Relaxed point defects in CoAl4 (Cmmm)

Each is one defect in a periodic cell, named by the atoms that it adds and removes. Nearby atoms may have rearranged, and its site needn't be the most stable one. Unless it was free, the lattice is the bulk crystal's, which may come from another functional.

One interstitial H atom (Al32Co8H), relaxed in r2SCAN with the lattice free:
41
Lattice="0.0422 0 8.3845 8.0126 0 -4.1503 -7.9914 8.9038 8.3426" pbc="T T T"
Co 4.005 0.009 0.011
Co 8.021 0.01 0.041
Al 2.003 1.348 -0.011
Al 6.015 1.316 0.05
Al 4.01 3.16 0.002
Al 0.025 1.279 2.097
Al 4.001 1.274 2.094
Al 1.992 3.204 2.089
Al 1.992 5.742 2.089
Al 3.982 3.119 4.102
Co 4.026 0.033 4.204
Al 2.004 1.318 4.213
Al 6.034 1.345 4.23
Al 0.019 3.153 4.203
Co -1.988 4.473 4.19
Co 2.016 4.473 4.183
Al 0.019 5.793 4.203
Al -4.012 7.673 6.244
Al 0.011 1.296 6.291
Al 4.056 1.306 6.299
Al -1.992 3.198 6.274
Al 2.036 3.207 6.281
Al -1.992 5.748 6.274
Al 2.036 5.74 6.281
Al 0.011 7.65 6.291
Al -4.03 5.827 8.252
Co 0.029 0.032 8.384
Al 0.029 3.155 8.384
Co -2.028 4.473 8.417
Co 2.034 4.473 8.378
Al 0.029 5.792 8.384
Al -6.008 7.628 8.363
Al -1.979 7.601 8.38
H -3.06 4.473 9.506
Al -3.957 7.641 10.45
Al -1.896 3.174 10.52
Al -1.896 5.772 10.52
Al 0.067 7.668 10.481
Al -3.961 5.787 12.537
Al -5.967 7.598 12.524
Al -1.955 7.63 12.584

One interstitial B atom (Al60BCo15), relaxed in r2SCAN with the lattice free:
76
Lattice="-0.0266 -8.8323 0.0001 10.0998 -13.2185 0 0.0001 0.0001 12.5097" pbc="T T T"
Al 8.05 -12.012 0.017
Al 1.914 -7.492 0.009
Al 6.079 -9.876 0.078
Al 3.981 -5.873 0.315
Al 10.069 -20.802 2.044
Al 8.053 -18.918 1.997
Al 6.051 -12.013 1.958
Al 4.035 -10.127 1.991
Al 2.054 -3.161 2.042
Al 8.069 -16.395 2.136
Al 6.082 -14.555 2.113
Al 1.97 -5.687 2.132
Al -0.002 -1.274 2.11
Al 4.071 -7.624 2.193
Co 8.065 -17.832 4.164
Al 6.058 -16.483 4.164
Al 10.026 -16.397 4.164
Al 8.052 -14.437 4.164
Co 6.057 -13.076 4.164
Al 3.996 -11.834 4.164
Al 8.118 -11.828 4.164
Al 6.063 -10.276 4.164
Al 1.933 -10.215 4.164
Co 4.039 -9.019 4.164
Co -0.013 -8.772 4.164
Al 2.078 -7.593 4.164
Al 0.046 -5.803 4.164
Al 4.083 -5.602 4.164
Co 2.015 -4.352 4.164
Al 4.071 -7.624 6.134
Al 8.069 -16.395 6.191
Al 6.083 -14.555 6.215
Al 1.971 -5.686 6.196
Al -0.002 -1.274 6.217
Al 10.069 -20.802 6.283
Al 8.053 -18.918 6.33
Al 4.035 -10.127 6.336
Al 2.054 -3.161 6.285
Al 6.051 -12.013 6.369
Al 3.981 -5.873 8.012
Al 6.079 -9.876 8.249
Al 10.024 -18.888 8.332
Al 8.12 -14.641 8.347
Al 8.05 -12.012 8.311
Al 2.081 -10.102 8.342
Co 4.033 -8.684 8.344
Al 1.914 -7.492 8.318
Co 2.039 -4.462 8.332
Al 0.081 -3.055 8.339
Co 0.004 -0.061 8.331
Co 8.072 -17.479 8.355
Al 4.1 -12.026 8.368
Co 6.046 -13.492 8.511
Al 6.003 -16.113 8.884
Al 9.997 -20.797 10.419
Al 8.055 -18.849 10.419
Al 8.251 -16.315 10.419
B 6.776 -14.518 10.419
Al 4.603 -13.948 10.419
Al 6.249 -11.971 10.419
Al 4.161 -10.071 10.419
Al 3.69 -7.58 10.419
Al 1.868 -5.672 10.419
Al 2.118 -3.147 10.419
Al 0.133 -1.242 10.419
Al 6.003 -16.113 11.953
Co 6.046 -13.492 12.326
Al 10.024 -18.888 12.505
Co 8.072 -17.479 12.482
Al 8.12 -14.641 12.49
Al 4.1 -12.026 12.469
Al 2.081 -10.102 12.495
Co 4.033 -8.684 12.493
Co 2.039 -4.462 12.505
Al 0.081 -3.055 12.498
Co 0.004 -0.06 12.507

One interstitial C atom (Al60CCo15), relaxed in r2SCAN with the lattice free:
76
Lattice="0.0001 -8.9828 0.0002 10.0358 -13.4742 0.0003 0 0 12.5304" pbc="T T T"
Al 10.032 -19.285 0.016
Co 8.041 -17.937 0.019
Al 6.026 -16.64 0.036
Al 8.045 -14.832 0.006
Al 4.017 -12.182 0.007
Al 8.036 -12.182 0.007
Al 2.02 -10.303 0.016
Al 6.026 -10.273 0.002
Co 4.011 -8.955 0.019
Al 1.996 -7.657 0.002
Al 4.007 -5.849 0.007
Co 2.011 -4.513 0.006
Al 0.02 -3.165 0.002
Co 0.006 -0.023 0.006
Al 8.036 -19.245 2.094
Al 8.048 -16.689 2.094
Al 6.026 -14.763 2.093
Al 6.026 -12.209 2.094
Al 4.016 -10.263 2.094
Al 0.001 -7.718 2.094
Al 4.004 -7.706 2.093
Al 2.005 -5.776 2.093
Al 2.016 -3.227 2.094
Al 0.011 -1.285 2.094
Al 10.032 -19.285 4.172
Co 8.041 -17.937 4.169
Al 6.026 -16.639 4.152
Al 8.045 -14.832 4.181
Co 6.026 -13.521 4.199
Al 4.017 -12.183 4.181
Al 8.035 -12.182 4.18
Al 2.02 -10.302 4.171
Al 6.026 -10.272 4.186
Co 4.011 -8.954 4.169
Al 1.996 -7.657 4.186
Al 4.007 -5.85 4.18
Co 2.01 -4.514 4.181
Al 0.02 -3.165 4.186
Co 0.006 -0.022 4.181
Al 8.051 -19.25 6.222
Al 6.026 -14.783 6.244
Al 6.026 -12.149 6.179
Al 4.001 -10.267 6.222
Al 0.012 -7.715 6.249
Al 2.004 -3.223 6.249
Al 8.063 -16.716 6.285
Al 10.017 -14.759 6.276
Al 3.989 -7.733 6.285
Al 2.035 -5.776 6.275
Co 8.061 -18.101 8.359
Al 6.026 -16.883 8.359
Al 10.025 -16.719 8.359
C 6.026 -14.926 8.36
Al 8.051 -14.788 8.359
Co 9.993 -13.455 8.359
Co 6.026 -13.116 8.359
Al 3.951 -12.021 8.359
Al 8.101 -12.021 8.359
Al 6.026 -10.453 8.359
Al 1.928 -10.338 8.359
Co 3.991 -9.118 8.359
Al 2.027 -7.735 8.358
Al 0.088 -5.847 8.359
Al 4.001 -5.806 8.359
Co 2.059 -4.473 8.359
Al 8.063 -16.716 10.433
Al 10.017 -14.759 10.442
Al 3.989 -7.733 10.433
Al 2.035 -5.776 10.442
Al 8.05 -19.25 10.496
Al 6.026 -14.784 10.475
Al 6.026 -12.149 10.538
Al 4.002 -10.267 10.496
Al 0.012 -7.715 10.469
Al 2.005 -3.224 10.468
Co 6.026 -13.52 12.519

One interstitial F atom (Al60Co15F), relaxed in r2SCAN with the lattice free:
76
Lattice="-0.0014 8.87 -0.0001 -10.0808 -13.3031 0.0005 0.0003 0.0002 12.6262" pbc="T T T"
Al -10.067 -10.196 0.021
Co -8.046 -8.894 0.017
Al -6.023 -7.609 0.012
Al -8.029 -5.742 0.001
Co -10.065 -4.435 0.025
Co -6.037 -4.384 0.015
Al -6.051 -1.395 0.013
Co -4.018 -0.051 0.004
Al -2.006 1.313 0.016
Co -1.97 4.411 0.041
Al -10.043 -7.553 0.058
Al -8.085 -3.11 0.06
Al -1.979 -1.308 0.13
Al -3.994 -3.137 0.253
Al -10.069 -12.049 2.135
Al -8.053 -10.13 2.137
Al -8.03 -7.605 2.106
Al -10.038 -5.703 2.119
Al -6.02 -5.704 2.095
Al -4.013 1.268 2.099
Al -1.998 3.153 2.124
Al -1.962 5.682 2.149
Al -6.059 -3.177 2.156
Al -4.03 -1.258 2.159
Al -10.05 -10.176 4.222
Co -8.042 -8.844 4.222
Al -10.059 -7.543 4.222
Al -6.025 -7.532 4.222
Al -8.04 -5.779 4.222
Co -10.059 -4.466 4.222
Co -6.031 -4.475 4.222
Al -4.02 -3.152 4.222
Al -8.05 -3.146 4.221
Al -6.039 -1.296 4.222
Al -2.005 -1.315 4.221
Co -4.016 0.015 4.222
Al -1.984 1.313 4.222
Al -4.005 3.094 4.222
Co -1.992 4.424 4.222
Al -10.069 -12.049 6.31
Al -8.053 -10.13 6.307
Al -8.031 -7.605 6.338
Al -10.038 -5.703 6.324
Al -6.019 -5.705 6.349
Al -6.06 -3.177 6.288
Al -4.029 -1.258 6.284
Al -4.013 1.268 6.345
Al -1.999 3.154 6.32
Al -1.961 5.682 6.294
Al -3.994 -3.137 8.187
Al -1.979 -1.309 8.314
Al -10.067 -10.195 8.423
Co -8.046 -8.894 8.427
Al -10.042 -7.552 8.387
Al -6.022 -7.609 8.432
Al -8.028 -5.742 8.442
Co -10.064 -4.436 8.419
Co -6.036 -4.384 8.429
Al -8.085 -3.11 8.384
Al -6.051 -1.395 8.431
Co -4.018 -0.051 8.44
Al -2.006 1.312 8.428
Co -1.97 4.413 8.403
Al -4.021 3.146 8.473
Al -10.061 -12.056 10.535
Al -8.116 -10.119 10.535
Al -8.013 -7.6 10.535
Al -10.041 -5.703 10.536
Al -5.961 -5.702 10.535
Al -6.307 -3.203 10.535
F -3.578 -2.784 10.54
Al -4.373 -1.143 10.534
Al -3.918 1.286 10.535
Al -1.982 3.132 10.535
Al -1.767 5.598 10.535
Al -4.021 3.146 12.598

One interstitial N atom (Al60Co15N), relaxed in r2SCAN with the lattice free:
76
Lattice="-0.047 8.9834 -0.0001 -10.0332 -13.4216 -0.0001 0.0007 0.0002 12.4839" pbc="T T T"
Al -9.942 -10.386 -0.001
Co -8.026 -8.957 0.007
Al -6.11 -7.528 -0.001
Al -8.092 -5.772 0.024
Al -8.006 -3.158 0.024
Al -6.009 -1.199 0.034
Al -1.994 1.466 0.041
Al -4.072 3.026 0.041
Al -0.056 5.69 0.034
Co -4.113 0.358 0.058
Co -1.952 4.134 0.058
Al -6 -3.182 2.029
Al -4.017 -1.236 1.984
Al -2.048 5.728 1.984
Al -0.065 7.674 2.03
Al -10.01 -12.186 2.129
Al -8.013 -10.235 2.087
Al -8.038 -7.679 2.088
Al -6.041 -5.727 2.13
Al -4.067 1.313 2.211
Al -1.999 3.179 2.211
Al -10.019 -7.583 4.136
Al -6.079 -1.348 4.136
Co -8.026 -8.959 4.162
Al -5.987 -7.689 4.191
Al -8.009 -5.782 4.162
Co -10.063 -4.526 4.163
Co -6.035 -4.401 4.163
Al -8.09 -3.145 4.162
Al -4.028 -3.083 4.152
Al -1.989 -1.408 4.152
Co -4.034 -0.11 4.162
Al -2.023 1.222 4.163
Al -0.031 3.196 4.191
Al -4.044 3.271 4.163
Co -2.031 4.601 4.162
Al -8.029 -10.232 6.245
Al -8.022 -7.681 6.243
Al -10.036 -5.743 6.238
Al -6.005 -5.738 6.242
Al -6.062 -3.186 6.239
Al -4.04 -1.272 6.231
Al -0.013 1.247 6.244
Al -4.031 1.279 6.241
Al -2.034 3.213 6.242
Al -2.025 5.764 6.23
Al -4.016 -3.115 8.2
Al -2.003 -1.377 8.2
Co -8.025 -8.955 8.324
Al -5.985 -7.69 8.329
Al -10.023 -7.567 8.329
Al -7.997 -5.786 8.323
Co -10.068 -4.525 8.322
Co -6.03 -4.407 8.322
Al -8.101 -3.146 8.323
Al -6.076 -1.36 8.329
Co -4.038 -0.069 8.324
Al -0.032 3.201 8.328
Co -2.027 4.562 8.324
Al -2.024 1.243 8.361
Al -4.04 3.249 8.361
Al -4.035 1.342 10.345
Al -2.03 3.15 10.345
Al -8.06 -10.229 10.403
Al -7.991 -7.684 10.404
Al -9.921 -5.743 10.441
Al -5.992 -5.725 10.363
Al -6.176 -3.186 10.441
Al -0.025 1.234 10.362
Al -4.252 -1.14 10.46
Al -1.811 5.632 10.46
N -3.008 -2.245 11.228
Co -6.009 -4.533 12.476
Al -3.885 -3.375 12.454
Al -2.131 -1.116 12.455
Co -0.007 0.042 12.477
